Relaxed structures: R-3c LaAlO3(11-20) on F-43m CuCl(110)

1 cell of LaAlO3(11-20) on 2 of CuCl(110), with [1-10-1] along [001]; the film is strained by −0.1% and −0.4% in the plane and +0.2% along its normal. The learned potential PET-MAD placed the film on the substrate, for up to three pairs of terminations. DFT then relaxed up to 6 Å on each side of the interface, with the rest of the substrate held and the rest of the film rigid, and the same atoms of each slab alone.

The interface (14 Al, 24 Cl, 24 Cu, 14 La and 42 O atoms), relaxed in r2SCAN+rVV10:
118
Lattice="0 5.3291 0 -7.5365 0 0 0 0 53.76" pbc="T T F"
Cl -7.525 3.621 6.61
Cl -3.757 3.621 6.61
Cu -5.638 2.866 7.676
Cu -1.87 2.866 7.676
Cu -7.521 4.483 8.648
Cu -3.753 4.483 8.648
Cl -5.646 0.84 8.751
Cl -1.877 0.84 8.751
Cu -5.656 2.542 10.217
Cu -1.888 2.542 10.217
Cl -3.769 3.783 10.783
Cl -0.001 3.783 10.783
Cu -3.768 0 12.472
Cu 0 0 12.472
Cl -5.652 1.332 12.472
Cl -1.884 1.332 12.472
Cu -5.652 2.665 14.356
Cu -1.884 2.665 14.356
Cl -3.768 3.997 14.356
Cl 0 3.997 14.356
Cu -3.768 0 16.24
Cu 0 0 16.24
Cl -5.652 1.332 16.24
Cl -1.884 1.332 16.24
Cu -5.652 2.665 18.124
Cu -1.884 2.665 18.124
Cl -3.768 3.997 18.124
Cl 0 3.997 18.124
Cu -3.768 0 20.008
Cu 0 0 20.008
Cl -5.652 1.332 20.008
Cl -1.884 1.332 20.008
Cu -5.652 2.665 21.892
Cu -1.884 2.665 21.892
Cl -3.768 3.997 21.892
Cl 0 3.997 21.892
Cu -0.127 0.338 23.427
Cu -3.897 0.371 23.384
Cl -5.773 1.484 23.881
Cl -1.999 1.482 23.885
Cl -3.964 4.082 25.313
Cl -0.193 4.061 25.32
Cu -1.319 2.45 26.283
Cu -5.095 2.48 26.275
Cu -6.894 3.964 27.282
Cu -3.096 3.97 27.255
Cl -5.979 1.026 27.642
Cl -2.182 1.012 27.687
O -6.342 3.659 29.028
O -2.506 3.659 28.987
La -4.393 2.505 29.913
La -0.637 2.489 30
O -4.375 5.229 30.05
Al -6.245 5.069 30.176
Al -2.511 5.057 30.158
O -0.608 5.245 30.188
O -6.207 1.308 31.19
O -2.563 1.253 31.248
O -2.55 3.895 31.53
O -6.187 3.954 31.595
O -0.608 2.469 32.61
Al -6.265 2.488 32.731
Al -2.49 2.498 32.732
La -4.36 5.176 32.747
La -0.615 5.143 32.76
O -4.379 2.454 32.851
O -6.344 1.058 33.976
O -2.408 1.146 34.063
O -2.4 3.808 34.098
O -6.352 3.715 34.188
O -4.377 5.147 35.289
La -4.38 2.482 35.42
La -0.611 2.483 35.425
Al -6.261 5.148 35.422
Al -2.493 5.148 35.423
O -0.609 5.151 35.554
O -6.17 1.209 36.702
O -2.579 3.759 36.703
O -2.583 1.094 36.823
O -6.171 3.873 36.823
O -0.609 2.483 37.969
Al -6.261 2.484 38.103
Al -2.493 2.484 38.103
La -4.379 5.148 38.106
La -0.611 5.147 38.101
O -4.377 2.486 38.235
O -6.348 1.095 39.383
O -2.401 3.874 39.382
O -2.403 1.209 39.504
O -6.352 3.759 39.503
O -4.377 5.147 40.65
La -4.38 2.482 40.781
La -0.611 2.483 40.786
Al -6.261 5.148 40.783
Al -2.493 5.148 40.784
O -0.609 5.151 40.916
O -2.566 3.715 42.012
O -6.171 1.153 42.122
O -6.179 3.808 42.101
O -2.587 1.066 42.209
O -0.61 2.433 43.356
La -0.597 5.184 43.433
Al -6.256 2.486 43.464
Al -2.498 2.476 43.465
La -4.392 5.161 43.455
O -4.376 2.499 43.576
O -2.409 3.946 44.601
O -6.355 3.893 44.657
O -6.298 1.178 44.905
O -2.452 1.226 44.97
Al -6.283 4.982 46.088
Al -2.467 4.999 46.07
La -4.379 2.541 46.191
La -0.604 2.539 46.209
O -4.383 5.266 46.184
O -0.602 5.316 46.334
O -2.505 3.505 47.14
O -6.245 3.492 47.178

The strained slab of R-3c LaAlO3(11-20) alone (14 Al, 14 La and 42 O atoms), relaxed in r2SCAN+rVV10:
70
Lattice="0 5.3291 0 -7.5365 0 0 0 0 32" pbc="T T F"
O -2.475 3.534 6.92
O -6.277 3.543 6.958
O -4.372 0.01 7.767
La -4.372 2.56 7.856
La -0.612 2.558 7.886
O -0.615 5.298 7.924
Al -6.236 5.025 8.027
Al -2.517 5.009 8.009
O -6.216 1.26 9.114
O -2.539 1.215 9.171
O -2.59 3.929 9.44
O -6.177 3.981 9.496
O -0.608 2.522 10.504
Al -6.268 2.509 10.628
Al -2.489 2.52 10.629
La -0.621 5.194 10.634
O -4.38 2.465 10.741
La -4.366 5.218 10.656
O -6.358 1.091 11.879
O -2.402 1.178 11.964
O -2.406 3.835 11.997
O -6.343 3.743 12.085
O -4.378 5.179 13.185
La -4.38 2.514 13.316
La -0.612 2.515 13.321
Al -6.262 5.18 13.318
Al -2.494 5.18 13.319
O -0.61 5.182 13.45
O -6.17 1.241 14.597
O -2.58 3.791 14.599
O -2.584 1.126 14.719
O -6.172 3.905 14.719
O -0.61 2.515 15.865
Al -6.262 2.515 15.999
Al -2.494 2.515 15.999
La -4.38 5.179 16.002
La -0.612 5.179 15.997
O -4.378 2.518 16.131
O -6.348 1.127 17.279
O -2.402 3.905 17.278
O -2.404 1.241 17.4
O -6.353 3.791 17.399
O -4.378 5.179 18.546
La -4.38 2.514 18.677
La -0.612 2.515 18.682
Al -6.262 5.18 18.679
Al -2.494 5.18 18.68
O -0.61 5.182 18.811
O -2.567 3.747 19.908
O -6.172 1.185 20.018
O -6.18 3.84 19.997
O -2.588 1.098 20.105
O -0.611 2.465 21.252
La -0.598 5.215 21.329
Al -6.257 2.518 21.36
Al -2.499 2.508 21.361
La -4.392 5.193 21.351
O -4.377 2.531 21.472
O -2.409 3.978 22.497
O -6.356 3.924 22.553
O -6.299 1.21 22.801
O -2.452 1.258 22.866
Al -6.284 5.014 23.984
Al -2.468 5.03 23.966
La -4.379 2.573 24.086
La -0.605 2.571 24.105
O -4.384 5.298 24.08
O -0.602 0.018 24.23
O -2.505 3.537 25.036
O -6.246 3.524 25.074

The interface (14 Al, 24 Cl, 24 Cu, 14 La and 42 O atoms), relaxed in r2SCAN+rVV10:
118
Lattice="0 5.3291 0 -7.5365 0 0 0 0 56" pbc="T T F"
Cl -7.525 3.621 7.576
Cl -3.757 3.621 7.576
Cu -5.638 2.866 8.641
Cu -1.87 2.866 8.641
Cu -7.521 4.483 9.613
Cu -3.753 4.483 9.613
Cl -5.646 0.84 9.716
Cl -1.877 0.84 9.716
Cu -5.656 2.542 11.183
Cu -1.888 2.542 11.183
Cl -3.769 3.783 11.748
Cl -0.001 3.783 11.748
Cu -3.768 0 13.437
Cu 0 0 13.437
Cl -5.652 1.332 13.437
Cl -1.884 1.332 13.437
Cu -5.652 2.665 15.321
Cu -1.884 2.665 15.321
Cl -3.768 3.997 15.321
Cl 0 3.997 15.321
Cu -3.768 0 17.205
Cu 0 0 17.205
Cl -5.652 1.332 17.205
Cl -1.884 1.332 17.205
Cu -5.652 2.665 19.089
Cu -1.884 2.665 19.089
Cl -3.768 3.997 19.089
Cl 0 3.997 19.089
Cu -3.768 0 20.973
Cu 0 0 20.973
Cl -5.652 1.332 20.973
Cl -1.884 1.332 20.973
Cu -5.652 2.665 22.857
Cu -1.884 2.665 22.857
Cl -3.768 3.997 22.857
Cl 0 3.997 22.857
Cu -3.791 0.118 24.706
Cl -5.708 1.34 24.745
Cu -0.022 5.325 24.73
Cl -1.872 1.343 24.753
Cl -3.804 3.711 26.274
Cl -0.044 4.075 26.674
Cu -6.01 2.513 26.892
Cu -1.607 2.488 26.905
Cl -5.334 0.921 28.315
Cu -0.024 0.982 28.257
Cl -2.248 0.892 28.357
Cu -3.741 3.651 28.394
O -3.735 3.289 30.209
O -0.011 1.053 30.388
La -5.639 2.11 31.14
La -1.884 2.11 31.206
O -5.66 4.748 31.298
Al -3.776 4.632 31.422
O -1.863 4.756 31.404
Al -7.514 4.931 31.467
O -3.805 0.926 32.352
O -7.49 3.268 32.391
O -3.804 3.577 32.869
O -7.481 0.577 32.959
O -1.882 2.093 33.889
Al -3.755 2.111 33.987
Al 0 2.086 33.994
La -5.641 4.752 34.031
La -1.877 4.756 34.016
O -5.641 2.099 34.08
O -3.694 0.654 35.205
O -0.061 3.547 35.209
O -0.073 0.905 35.498
O -3.683 3.312 35.467
O -5.646 4.763 36.554
La -5.648 2.099 36.686
La -1.88 2.098 36.691
Al -7.53 4.762 36.688
Al -3.762 4.762 36.688
O -1.878 4.759 36.82
O -3.848 0.822 37.968
O -7.438 3.372 37.967
O -7.44 0.707 38.089
O -3.852 3.486 38.088
O -1.878 2.098 39.235
Al -7.53 2.097 39.369
Al -3.762 2.097 39.368
La -5.648 4.762 39.371
La -1.88 4.763 39.366
O -5.646 2.095 39.5
O -3.67 0.707 40.647
O -0.08 3.486 40.649
O -0.084 0.822 40.769
O -3.672 3.372 40.769
O -5.646 4.763 41.915
La -5.648 2.099 42.047
Al -7.53 4.762 42.049
Al -3.762 4.762 42.049
La -1.88 2.098 42.052
O -1.878 4.759 42.181
O -3.836 0.888 43.255
O -7.452 3.306 43.254
O -7.461 0.657 43.505
O -3.832 3.538 43.505
O -1.878 2.098 44.646
Al -7.524 2.096 44.73
Al -3.768 2.099 44.73
La -5.648 4.763 44.723
La -1.881 4.764 44.704
O -5.646 2.096 44.822
O -3.714 0.622 45.824
O -0.04 3.574 45.823
O -0.036 0.864 46.308
O -3.72 3.332 46.308
Al -0.009 4.551 47.331
Al -3.746 4.974 47.333
O -5.647 4.762 47.404
La -5.647 2.099 47.455
La -1.88 2.099 47.495
O -1.877 4.762 47.516
O -3.779 1.108 48.427
O -7.516 3.085 48.425

The strained slab of R-3c LaAlO3(11-20) alone (14 Al, 14 La and 42 O atoms), relaxed in r2SCAN+rVV10:
70
Lattice="0 5.3291 0 -7.5365 0 0 0 0 32" pbc="T T F"
O -0.016 1.097 6.934
O -3.753 3.098 6.934
La -5.653 2.097 7.854
La -1.885 2.097 7.889
O -5.653 4.763 7.857
Al -3.784 4.551 8.028
O -1.885 4.761 7.959
Al -7.522 4.973 8.028
O -3.808 0.869 9.038
O -7.497 3.326 9.038
O -7.492 0.616 9.537
O -3.815 3.579 9.537
O -1.885 2.098 10.527
Al -3.761 2.1 10.63
Al -0.009 2.095 10.63
La -1.885 4.762 10.633
O -5.653 2.096 10.705
La -5.653 4.762 10.654
O -3.699 0.652 11.847
O -0.069 3.542 11.847
O -0.079 0.892 12.111
O -3.692 3.303 12.11
O -5.653 4.763 13.185
La -5.655 2.099 13.317
La -1.886 2.098 13.322
Al -3.768 4.762 13.319
Al 0 4.762 13.319
O -1.885 4.76 13.451
O -3.855 0.822 14.6
O -7.445 3.372 14.598
O -7.447 0.708 14.72
O -3.859 3.486 14.72
O -1.884 2.098 15.866
Al -3.768 2.097 16
Al 0 2.097 16
La -5.654 4.762 16.003
La -1.887 4.763 15.998
O -5.653 2.095 16.132
O -3.677 0.707 17.279
O -0.086 3.486 17.28
O -0.091 0.822 17.4
O -3.679 3.372 17.401
O -5.653 4.763 18.547
La -5.655 2.099 18.678
La -1.886 2.098 18.683
Al -3.768 4.762 18.68
Al 0 4.762 18.68
O -1.885 4.76 18.812
O -3.843 0.888 19.886
O -7.458 3.306 19.885
O -7.467 0.657 20.136
O -3.839 3.538 20.137
O -1.885 2.098 21.278
La -1.887 4.764 21.335
Al -7.53 2.097 21.361
Al -3.775 2.099 21.361
La -5.655 4.763 21.354
O -5.653 2.096 21.454
O -3.721 0.622 22.455
O -0.047 3.574 22.455
O -0.043 0.865 22.939
O -3.727 3.332 22.94
Al -0.015 4.551 23.962
O -5.654 4.762 24.036
Al -3.753 4.974 23.964
La -5.654 2.099 24.087
La -1.886 2.099 24.126
O -1.884 4.762 24.147
O -3.786 1.109 25.058
O -7.522 3.085 25.056

The interface (14 Al, 24 Cl, 24 Cu, 14 La and 42 O atoms), relaxed in r2SCAN+rVV10:
118
Lattice="0 5.3291 0 -7.5365 0 0 0 0 56" pbc="T T F"
Cl -7.525 3.621 7.559
Cl -3.757 3.621 7.559
Cu -5.638 2.866 8.624
Cu -1.87 2.866 8.624
Cu -7.521 4.483 9.596
Cu -3.753 4.483 9.596
Cl -5.646 0.84 9.699
Cl -1.877 0.84 9.699
Cu -5.656 2.542 11.166
Cu -1.888 2.542 11.166
Cl -3.769 3.783 11.731
Cl -0.001 3.783 11.731
Cu -3.768 0 13.42
Cu 0 0 13.42
Cl -5.652 1.332 13.42
Cl -1.884 1.332 13.42
Cu -5.652 2.665 15.304
Cu -1.884 2.665 15.304
Cl -3.768 3.997 15.304
Cl 0 3.997 15.304
Cu -3.768 0 17.188
Cu 0 0 17.188
Cl -5.652 1.332 17.188
Cl -1.884 1.332 17.188
Cu -5.652 2.665 19.072
Cu -1.884 2.665 19.072
Cl -3.768 3.997 19.072
Cl 0 3.997 19.072
Cu -3.768 0 20.956
Cu 0 0 20.956
Cl -5.652 1.332 20.956
Cl -1.884 1.332 20.956
Cu -5.652 2.665 22.84
Cu -1.884 2.665 22.84
Cl -3.768 3.997 22.84
Cl 0 3.997 22.84
Cu -7.516 0.001 24.707
Cu -3.758 0.122 24.687
Cl -1.835 1.341 24.731
Cl -5.67 1.351 24.741
Cl -3.738 3.72 26.261
Cl -7.502 4.086 26.657
Cu -5.939 2.505 26.899
Cu -1.539 2.52 26.867
Cu -7.516 1.011 28.248
Cl -5.292 0.907 28.346
Cl -2.203 0.939 28.315
Cu -3.796 3.669 28.381
O -3.8 3.315 30.197
O -7.518 1.103 30.379
La -1.892 2.145 31.141
La -5.646 2.144 31.211
O -1.867 4.778 31.276
Al -3.751 4.661 31.41
O -5.668 4.791 31.397
Al -0.017 4.971 31.454
O -3.717 0.94 32.375
O -0.045 3.319 32.416
O -3.715 3.594 32.84
O -0.063 0.625 32.93
O -5.647 2.126 33.876
Al -7.53 2.107 33.994
Al -3.776 2.159 33.988
La -5.656 4.793 34.018
La -1.889 4.787 34.027
O -1.889 2.134 34.094
O -3.84 0.746 35.269
O -7.464 3.526 35.27
O -7.44 0.879 35.436
O -3.861 3.409 35.404
O -1.883 4.797 36.555
La -5.653 2.132 36.692
La -1.886 2.133 36.687
Al -7.536 4.796 36.689
Al -3.767 4.796 36.689
O -5.652 4.794 36.821
O -0.085 0.856 37.969
O -3.676 3.407 37.968
O -3.677 0.742 38.09
O -0.09 3.521 38.089
O -5.652 2.133 39.236
Al -7.536 2.132 39.369
Al -3.767 2.132 39.37
La -5.654 4.798 39.367
La -1.885 4.797 39.372
O -1.884 2.13 39.501
O -7.444 0.742 40.649
O -3.853 3.521 40.65
O -3.858 0.857 40.77
O -7.446 3.407 40.77
O -1.883 4.797 41.916
La -1.886 2.133 42.048
La -5.653 2.132 42.053
Al -7.536 4.796 42.05
Al -3.767 4.796 42.05
O -5.652 4.794 42.182
O -3.675 0.862 43.319
O -0.09 3.401 43.319
O -0.069 0.75 43.444
O -3.695 3.513 43.444
O -5.651 2.131 44.637
Al -3.76 2.12 44.731
Al -0.005 2.144 44.731
La -5.655 4.799 44.709
La -1.886 4.799 44.722
O -1.883 2.13 44.835
O -3.826 0.67 45.854
O -7.476 3.592 45.855
O -7.488 0.88 46.285
O -3.812 3.383 46.286
Al -7.519 4.579 47.347
Al -3.784 5.014 47.347
O -1.883 4.797 47.417
La -5.653 2.134 47.495
La -1.886 2.134 47.454
O -5.652 4.795 47.54
O -3.75 1.155 48.439
O -0.02 3.107 48.438

The strained slab of R-3c LaAlO3(11-20) alone (14 Al, 14 La and 42 O atoms), relaxed in r2SCAN+rVV10:
70
Lattice="0 5.3291 0 -7.5365 0 0 0 0 32" pbc="T T F"
O -7.509 1.149 6.923
O -3.778 3.125 6.923
O -1.876 4.801 7.832
La -5.644 2.136 7.893
La -1.876 2.137 7.853
Al -3.742 4.583 8.014
O -5.644 4.801 7.951
Al -0.009 5.019 8.014
O -3.714 0.89 9.062
O -0.038 3.382 9.062
O -0.049 0.67 9.507
O -3.701 3.603 9.507
O -5.644 2.137 10.514
Al -7.52 2.12 10.63
Al -3.768 2.153 10.63
La -5.644 4.801 10.636
O -1.875 2.136 10.719
La -1.876 4.802 10.65
O -3.833 0.753 11.911
O -7.456 3.52 11.911
O -7.433 0.866 12.045
O -3.852 3.407 12.045
O -1.875 4.802 13.186
La -5.645 2.137 13.322
La -1.877 2.138 13.317
Al -7.527 4.801 13.32
Al -3.759 4.801 13.319
O -5.644 4.799 13.451
O -0.077 0.861 14.6
O -3.668 3.411 14.598
O -3.669 0.747 14.72
O -0.081 3.526 14.72
O -5.643 2.138 15.866
Al -7.527 2.137 16
Al -3.759 2.137 16
La -5.646 4.803 15.998
La -1.877 4.802 16.003
O -1.875 2.134 16.132
O -7.436 0.747 17.279
O -3.845 3.526 17.28
O -3.85 0.861 17.4
O -7.437 3.411 17.401
O -1.875 4.802 18.547
La -5.645 2.137 18.683
La -1.877 2.138 18.678
Al -7.527 4.801 18.681
Al -3.759 4.801 18.68
O -5.644 4.799 18.812
O -3.667 0.866 19.95
O -0.082 3.406 19.949
O -0.061 0.755 20.075
O -3.686 3.517 20.074
O -5.642 2.136 21.267
La -5.647 4.803 21.339
Al -7.533 2.149 21.361
Al -3.752 2.125 21.361
La -1.878 4.803 21.353
O -1.874 2.135 21.465
O -3.817 0.675 22.484
O -7.468 3.596 22.485
O -7.48 0.885 22.916
O -3.804 3.387 22.917
Al -7.511 4.584 23.977
O -1.875 4.802 24.047
Al -3.776 5.019 23.978
La -5.645 2.138 24.125
La -1.878 2.138 24.085
O -5.644 4.799 24.17
O -3.742 1.16 25.069
O -0.012 3.112 25.068
